Relaxed structures: Ag2Ga with Zn on 9 of 18 Ag sites

The cell and atoms relaxed within their starting symmetry. The learned potential PET-MAD chose the sites of any additives.

The crystal (Ag9Ga9Zn9), relaxed in r2SCAN:
27
Lattice="9.326 0.808 -0.1962 -2.1667 7.3278 0.0305 -3.5003 -3.7711 6.4947" pbc="T T T"
Ag 3.668 0.687 -0.061
Ag 6.578 0.771 0.182
Ag 4.302 5.268 0.241
Ag -0.16 3.095 0.513
Zn 2.672 3.025 0.91
Zn -1.08 5.569 1.219
Ga 1.024 0.836 1.367
Ga 6.577 4.268 1.514
Ga 4.923 -0.579 2.034
Zn 4.965 2.092 2.036
Ag 7.736 -0.632 2.363
Zn -1.367 1.348 2.413
Ag 1.017 4.545 2.638
Ag 3.906 4.339 3.037
Zn 2.374 -0.267 3.251
Ga 2.088 2.27 3.586
Ga -1.491 4.99 3.803
Ga 6.099 0.905 4.106
Zn -3.063 2.753 4.316
Zn -0.267 2.819 4.542
Ag 4.425 -1.284 4.701
Ag -0.453 0.027 4.676
Zn -2.106 -2.269 5.22
Zn 3.572 1.204 5.424
Ga 3.289 3.753 5.725
Ga 1.862 -0.837 5.859
Ga -2.03 1.529 6.437
